Relaxed structures from a DFT study of Zr(NMe2)4 adsorbed on bare anatase TiO2(101)

They can include metastable forms and reference structures, such as a clean host or a free molecule. Learned potentials proposed many of the starting structures, and made any amorphous part.

A slab (C8H24N4O160Ti80Zr), relaxed in r2SCAN+rVV10 with the first 60 atoms held:
277
Lattice="15.2732 0 0 -6.3596 12.6643 0 0 0 37" pbc="T T F"
O 1.022 1.132 5
O 8.659 1.132 5
O -1.777 3.665 5
O 5.859 3.665 5
O 3.06 6.198 5
O 10.697 6.198 5
O 0.261 8.731 5
O 7.897 8.731 5
O -2.538 11.264 5
O 5.098 11.264 5
O 3.832 1.424 5.66
O 11.469 1.424 5.66
O 1.033 3.957 5.66
O 8.669 3.957 5.66
O -1.767 6.49 5.66
O 5.87 6.49 5.66
O 3.071 9.023 5.66
O 10.707 9.023 5.66
O 0.272 11.556 5.66
O 7.908 11.556 5.66
Ti 2.092 2.314 5.878
Ti 9.729 2.314 5.878
Ti -0.707 4.847 5.878
Ti 6.929 4.847 5.878
Ti -3.506 7.38 5.878
Ti 4.13 7.38 5.878
Ti 1.331 9.913 5.878
Ti 8.968 9.913 5.878
Ti -1.468 12.445 5.878
Ti 6.168 12.445 5.878
Ti 0.23 0.257 6.408
Ti 7.866 0.257 6.408
O 6.208 1.238 6.402
O 13.845 1.238 6.402
Ti 5.067 2.79 6.408
Ti 12.704 2.79 6.408
O 3.409 3.77 6.402
O 11.046 3.77 6.402
Ti 2.268 5.323 6.408
Ti 9.905 5.323 6.408
O 0.61 6.303 6.402
O 8.247 6.303 6.402
Ti -0.531 7.856 6.408
Ti 7.105 7.856 6.408
O -2.189 8.836 6.402
O 5.447 8.836 6.402
Ti -3.331 10.389 6.408
Ti 4.306 10.389 6.408
O -4.988 11.369 6.402
O 2.648 11.369 6.402
O 1.455 1.611 7.378
O 9.092 1.611 7.378
O -1.344 4.144 7.378
O 6.293 4.144 7.378
O 3.494 6.676 7.378
O 11.13 6.676 7.378
O 0.694 9.209 7.378
O 8.331 9.209 7.378
O -2.105 11.742 7.378
O 5.532 11.742 7.378
O 4.785 2.473 8.447
O 1.985 5.009 8.447
O 6.82 7.54 8.448
O -3.617 10.075 8.447
O 12.415 2.47 8.464
O 9.624 5.002 8.45
O -0.814 7.542 8.452
O 4.021 10.069 8.455
O 1.218 12.605 8.454
O 8.854 12.607 8.45
Ti 1.111 1.24 9.322
Ti 8.754 1.225 9.305
Ti -1.706 3.747 9.319
Ti 5.965 3.768 9.32
Ti 3.163 6.3 9.319
Ti 10.793 6.303 9.321
Ti 0.357 8.836 9.319
Ti 7.994 8.843 9.321
Ti -2.446 11.376 9.319
Ti 5.184 11.364 9.306
O 2.782 0.269 9.383
O 10.418 0.262 9.391
O -0.02 2.801 9.386
O 7.625 2.794 9.388
O 4.828 5.333 9.382
O 12.46 5.333 9.389
O 2.024 7.862 9.385
O 9.662 7.868 9.38
O -0.78 10.397 9.384
O 6.856 10.399 9.388
O 5.187 0.113 9.931
O 12.823 0.111 9.935
O 2.389 2.648 9.916
O 10.028 2.64 9.934
O -0.406 5.182 9.922
O 7.234 5.174 9.925
O -3.206 7.712 9.922
O 4.431 7.709 9.933
O 1.629 10.242 9.917
O 9.264 10.246 9.925
Ti 4.04 1.67 9.982
Ti 1.235 4.201 9.98
Ti 8.894 4.188 9.991
Ti -1.548 6.72 9.989
Ti 6.092 6.726 9.985
Ti 3.272 9.245 10.014
Ti -4.351 9.258 9.981
Ti 0.471 11.779 10.012
Ti 8.117 11.798 9.992
Ti 11.677 1.651 10.052
O 8.05 0.439 10.844
O 0.401 0.455 10.847
O 5.24 2.988 10.841
O 2.445 5.518 10.844
O 10.079 5.519 10.846
O 7.289 8.046 10.843
O -3.157 10.585 10.844
O 4.472 10.588 10.846
O 12.874 2.985 10.856
O -0.348 8.059 10.854
O 3.759 1.364 11.949
O 0.972 3.885 11.944
O -1.825 6.43 11.949
O 10.642 8.953 11.947
O 11.399 1.345 12.003
O 8.613 3.881 11.959
O 5.815 6.417 11.952
O 2.982 8.953 11.967
O 0.209 11.46 11.965
O 7.842 11.487 11.961
Ti 0.112 0.149 12.815
Ti 7.777 0.134 12.757
O 6.633 1.698 12.848
Ti 12.556 2.634 12.828
Ti 4.98 2.67 12.802
Ti 2.178 5.202 12.796
Ti 9.8 5.206 12.813
Ti -0.622 7.757 12.805
Ti 7.004 7.752 12.806
O 5.871 9.304 12.846
Ti -3.442 10.289 12.796
Ti 4.199 10.28 12.762
O 14.246 1.693 12.876
O 3.823 4.217 12.88
O 11.453 4.224 12.878
O 1.025 6.76 12.888
O 8.656 6.757 12.878
O -1.78 9.296 12.889
O -4.589 11.825 12.877
O 3.054 11.813 12.921
O 1.38 1.543 13.411
O 9.026 1.529 13.442
O -1.41 4.079 13.395
O 6.232 4.067 13.405
O 3.434 6.591 13.406
O 11.064 6.603 13.406
O 8.266 9.137 13.416
O -2.185 11.678 13.393
O 5.46 11.666 13.448
Ti 3.043 0.581 13.466
Ti 0.231 3.111 13.457
Ti 7.905 3.086 13.48
Ti -2.54 5.618 13.451
Ti 5.106 5.628 13.47
Ti 9.931 8.161 13.464
O 0.618 9.129 13.496
Ti 7.122 10.702 13.482
Ti 2.284 8.131 13.554
Ti -0.544 10.688 13.552
Ti 10.671 0.539 13.655
O 4.251 1.848 14.347
O 1.422 4.401 14.341
O -1.369 6.936 14.346
O 3.54 9.433 14.316
O -4.17 9.468 14.344
O 0.648 12.048 14.314
O 11.878 1.887 14.396
O 9.077 4.394 14.357
O 6.262 6.945 14.35
O 8.289 12.018 14.36
O 2.712 0.213 15.413
O -0.096 2.754 15.41
O 7.546 2.753 15.425
O 4.796 5.249 15.415
O 12.423 5.275 15.405
O 9.614 7.802 15.414
O 6.828 10.315 15.427
O 10.385 0.234 15.531
O 2.077 7.787 15.489
O -0.881 10.46 15.49
O 2.183 10.829 16.143
Ti 3.244 9.23 16.239
Ti 0.488 11.723 16.228
Ti 1.186 4.07 16.347
Ti -1.634 6.657 16.332
O 5.603 0.559 16.442
O 13.223 0.584 16.444
Ti 3.969 1.529 16.377
Ti 11.514 1.506 16.445
O 2.813 3.1 16.365
O 10.446 3.116 16.43
Ti 8.792 4.092 16.391
O 7.664 5.649 16.391
O 0.053 5.703 16.41
Ti 6 6.622 16.384
O -2.732 8.242 16.403
O 4.862 8.163 16.433
Ti -4.46 9.198 16.355
O 9.673 10.719 16.386
Ti 7.997 11.714 16.392
Ti 6.926 2.039 16.924
Ti -0.741 2.068 16.914
Ti 4.153 4.546 16.905
Ti 11.784 4.564 16.902
Ti 8.989 7.098 16.915
Ti 6.194 9.614 16.925
Ti -4.308 12.195 16.907
O 0.329 0.407 17.139
O 7.989 0.429 17.102
O 2.426 5.438 17.11
O 10.037 5.462 17.143
Ti 1.316 7.027 17.07
Ti -1.526 9.637 17.087
O 4.483 10.523 17.105
O -3.235 10.563 17.136
O 5.176 2.907 17.157
O 12.829 2.952 17.168
O -0.383 8.03 17.175
O 7.245 7.974 17.16
Ti 3.302 12.075 17.244
O 0.056 10.709 17.731
O 3.141 0.69 17.796
O 0.377 3.23 17.776
O 7.988 3.223 17.808
O 5.206 5.734 17.798
O -2.436 5.795 17.758
O 10.058 8.301 17.78
O 2.322 8.662 17.767
O 7.239 10.815 17.812
O 10.781 0.705 17.918
Zr 0.914 9.386 19.139
N 2.518 11.215 19.123
N 1.187 7.02 19.167
H -2.318 7.643 19.195
N -1.504 9.604 19.206
H -1.39 11.726 19.212
H -0.835 6.396 19.258
H 3.294 7.165 19.411
H 0.872 12.511 19.427
H 4.146 9.917 19.541
H 0.332 5.133 19.621
H 2.634 5.535 19.57
H -3.472 8.912 19.58
H -2.985 11.071 19.571
H 4.559 11.631 19.648
C 0.116 6.202 19.741
C -2.434 8.588 19.719
C -1.912 10.922 19.727
C 2.446 6.594 19.789
C 3.77 10.896 19.847
H 8.789 0.56 19.87
C 1.844 12.296 19.873
H 0.017 6.415 20.814
H -2.283 8.403 20.789
H -1.726 11.023 20.799
H 2.39 6.694 20.875
H 3.604 10.892 20.925
H 1.687 11.996 20.917
H 3.035 8.797 21.224
N 0.984 9.348 21.216
H -1.025 9.654 21.78
C 2.217 9.016 21.91
C -0.041 9.551 22.22
H 2.078 8.136 22.554
H 2.542 9.841 22.562
H 0.159 10.445 22.831
H -0.078 8.695 22.909

A slab (C8H24N4O160Ti80Zr), relaxed in r2SCAN+rVV10 with the first 60 atoms held:
277
Lattice="15.2732 0 0 -6.3596 12.6643 0 0 0 37" pbc="T T F"
O 1.022 1.132 5
O 8.659 1.132 5
O -1.777 3.665 5
O 5.859 3.665 5
O 3.06 6.198 5
O 10.697 6.198 5
O 0.261 8.731 5
O 7.897 8.731 5
O -2.538 11.264 5
O 5.098 11.264 5
O 3.832 1.424 5.66
O 11.469 1.424 5.66
O 1.033 3.957 5.66
O 8.669 3.957 5.66
O -1.767 6.49 5.66
O 5.87 6.49 5.66
O 3.071 9.023 5.66
O 10.707 9.023 5.66
O 0.272 11.556 5.66
O 7.908 11.556 5.66
Ti 2.092 2.314 5.878
Ti 9.729 2.314 5.878
Ti -0.707 4.847 5.878
Ti 6.929 4.847 5.878
Ti -3.506 7.38 5.878
Ti 4.13 7.38 5.878
Ti 1.331 9.913 5.878
Ti 8.968 9.913 5.878
Ti -1.468 12.445 5.878
Ti 6.168 12.445 5.878
Ti 0.23 0.257 6.408
Ti 7.866 0.257 6.408
O 6.208 1.238 6.402
O 13.845 1.238 6.402
Ti 5.067 2.79 6.408
Ti 12.704 2.79 6.408
O 3.409 3.77 6.402
O 11.046 3.77 6.402
Ti 2.268 5.323 6.408
Ti 9.905 5.323 6.408
O 0.61 6.303 6.402
O 8.247 6.303 6.402
Ti -0.531 7.856 6.408
Ti 7.105 7.856 6.408
O -2.189 8.836 6.402
O 5.447 8.836 6.402
Ti -3.331 10.389 6.408
Ti 4.306 10.389 6.408
O -4.988 11.369 6.402
O 2.648 11.369 6.402
O 1.455 1.611 7.378
O 9.092 1.611 7.378
O -1.344 4.144 7.378
O 6.293 4.144 7.378
O 3.494 6.676 7.378
O 11.13 6.676 7.378
O 0.694 9.209 7.378
O 8.331 9.209 7.378
O -2.105 11.742 7.378
O 5.532 11.742 7.378
O 12.414 2.476 8.45
O 1.986 5.005 8.447
O -0.814 7.541 8.446
O 6.825 7.535 8.45
O 4.021 10.073 8.449
O 8.858 12.608 8.447
O 4.779 2.473 8.454
O 9.616 5.003 8.464
O -3.613 10.075 8.452
O 1.222 12.601 8.455
Ti 1.115 1.245 9.319
Ti 8.743 1.233 9.306
Ti -1.687 3.773 9.322
Ti 5.954 3.757 9.305
Ti 3.165 6.301 9.32
Ti 10.769 6.281 9.319
Ti 0.365 8.832 9.319
Ti 7.995 8.836 9.321
Ti -2.442 11.368 9.319
Ti 5.194 11.375 9.321
O 2.78 0.266 9.384
O 10.416 0.267 9.389
O -0.017 2.802 9.383
O 7.618 2.795 9.392
O 4.825 5.327 9.389
O 12.454 5.334 9.385
O 2.029 7.866 9.382
O 9.661 7.866 9.389
O -0.775 10.394 9.384
O 6.862 10.401 9.38
O 5.189 0.111 9.916
O 12.825 0.115 9.924
O 2.388 2.645 9.932
O 10.024 2.644 9.934
O -0.41 5.181 9.916
O 7.229 5.173 9.933
O -3.206 7.715 9.922
O 4.434 7.707 9.924
O 1.632 10.241 9.934
O 9.268 10.245 9.922
Ti 4.031 1.647 10.013
Ti 11.677 1.667 9.99
Ti 1.241 4.203 9.983
Ti 8.877 4.185 10.05
Ti -1.564 6.734 9.98
Ti 6.095 6.721 9.99
Ti -4.347 9.254 9.99
Ti 3.293 9.258 9.987
Ti 0.473 11.777 10.015
Ti 8.123 11.791 9.98
O 0.403 0.454 10.843
O 8.03 0.457 10.846
O 5.25 2.972 10.845
O 12.876 2.988 10.846
O 2.439 5.522 10.842
O -0.354 8.05 10.843
O 7.28 8.052 10.845
O 4.49 10.579 10.843
O 10.075 5.517 10.856
O -3.146 10.591 10.854
O -1.825 6.417 11.944
O 7.844 11.486 11.946
O 3.771 1.325 11.965
O 11.402 1.356 11.958
O 0.96 3.896 11.95
O 8.599 3.878 12.002
O 5.813 6.415 11.958
O 3.018 8.948 11.955
O 10.651 8.964 11.951
O 0.18 11.485 11.967
Ti 7.757 0.149 12.761
Ti 0.12 0.158 12.795
Ti 4.974 2.667 12.759
Ti 12.588 2.682 12.814
O 3.834 4.234 12.845
Ti 2.179 5.203 12.803
Ti 9.758 5.167 12.827
Ti -0.62 7.734 12.795
Ti 7.002 7.739 12.812
Ti -3.42 10.29 12.807
Ti 4.203 10.284 12.806
O 3.069 11.835 12.846
O 6.612 1.682 12.923
O 14.245 1.694 12.878
O 11.448 4.226 12.875
O 1.024 6.749 12.881
O 8.655 6.757 12.877
O -1.773 9.292 12.887
O 5.856 9.29 12.879
O -4.577 11.829 12.887
O 1.375 1.546 13.395
O 9.019 1.534 13.444
O -1.418 4.075 13.413
O 6.225 4.062 13.443
O 3.432 6.601 13.409
O 11.065 6.612 13.393
O 0.637 9.124 13.398
O 8.266 9.136 13.403
O 5.467 11.67 13.412
Ti 10.682 0.571 13.477
Ti 0.245 3.114 13.469
Ti -2.567 5.643 13.457
Ti 5.105 5.62 13.478
Ti 2.307 8.161 13.475
Ti 9.934 8.151 13.452
Ti 7.132 10.694 13.461
O -2.18 11.66 13.505
Ti 3.018 0.556 13.553
Ti 7.872 3.073 13.648
Ti -0.514 10.66 13.555
O 4.196 1.924 14.312
O 1.452 4.381 14.347
O -1.376 6.935 14.341
O -4.165 9.47 14.348
O 0.736 11.965 14.316
O 8.307 12 14.343
O 11.849 1.885 14.357
O 9.079 4.419 14.395
O 6.282 6.925 14.356
O 3.461 9.479 14.353
O 10.389 0.18 15.421
O -0.085 2.745 15.418
O 4.742 5.296 15.422
O 12.379 5.29 15.407
O 1.985 7.791 15.422
O 9.627 7.808 15.403
O 6.818 10.335 15.41
O 2.68 0.326 15.492
O 7.587 2.765 15.528
O -0.704 10.296 15.494
O 5.729 0.7 16.13
Ti 4.042 1.594 16.231
Ti 0.434 11.767 16.236
Ti -1.613 6.608 16.346
Ti -4.418 9.191 16.334
O 13.237 0.588 16.381
Ti 11.559 1.579 16.388
O 2.802 3.099 16.439
O 10.427 3.114 16.437
Ti 8.718 4.036 16.444
Ti 1.167 4.066 16.38
O 0.015 5.64 16.36
O 7.649 5.646 16.434
Ti 5.996 6.625 16.391
O -2.734 8.241 16.409
O 4.865 8.18 16.392
Ti 3.197 9.156 16.389
O 2.054 10.693 16.45
O 9.745 10.776 16.405
Ti 8.014 11.729 16.352
Ti -0.745 2.065 16.914
Ti 4.124 4.577 16.919
Ti 11.734 4.597 16.908
Ti 1.352 7.082 16.916
Ti 8.99 7.097 16.898
Ti 6.188 9.629 16.909
Ti 3.391 12.147 16.918
O 8.039 0.397 17.079
O 12.803 2.937 17.138
O 5.194 2.969 17.076
O 7.243 7.996 17.138
Ti -1.464 9.572 17.09
Ti -4.332 12.172 17.09
O 0.324 0.432 17.155
Ti 6.86 1.946 17.224
O 2.375 5.444 17.162
O 10.033 5.481 17.165
O -0.375 7.966 17.156
O 4.446 10.508 17.151
O -3.178 10.56 17.185
O 3.594 0.601 17.749
O -0.523 11.235 17.75
O 10.797 0.682 17.806
O 0.342 3.227 17.801
O -2.418 5.754 17.771
O 5.192 5.753 17.806
O 2.415 8.264 17.805
O 10.054 8.317 17.757
O 7.252 10.835 17.775
O 7.99 3.221 17.914
N 6.049 1.06 19.105
H -3.496 8.675 19.223
N -1.569 9.573 19.2
H -5.026 10.062 19.223
Zr -1.933 11.933 19.164
N -4.317 12.066 19.201
H -2.153 7.54 19.34
H 4.514 2.486 19.373
H 8.989 11.29 19.351
H 1.258 12.339 19.383
H 2.255 1.497 19.475
H 0.494 9.99 19.477
C -2.505 8.531 19.646
H 0.62 0.882 19.725
H 8.087 1.346 19.721
H 6.129 3.114 19.729
H 0.043 8.302 19.724
C -5.262 11.034 19.65
C 7.272 0.616 19.811
C 5.481 2.232 19.81
C 1.683 0.659 19.872
C -0.284 9.338 19.872
H -2.586 8.521 20.738
H -5.259 10.949 20.742
H 7.094 0.453 20.873
H 5.326 2.036 20.87
H -3.209 10.518 20.927
H 1.866 0.584 20.951
H -0.377 9.512 20.951
N -1.797 12.08 21.235
C -2.716 11.064 21.732
H 5.843 0.835 22.162
H -2.194 10.318 22.349
C 5.136 0.05 22.403
H -3.51 11.508 22.35
H 4.35 0.495 23.031
H -0.696 11.977 23.027
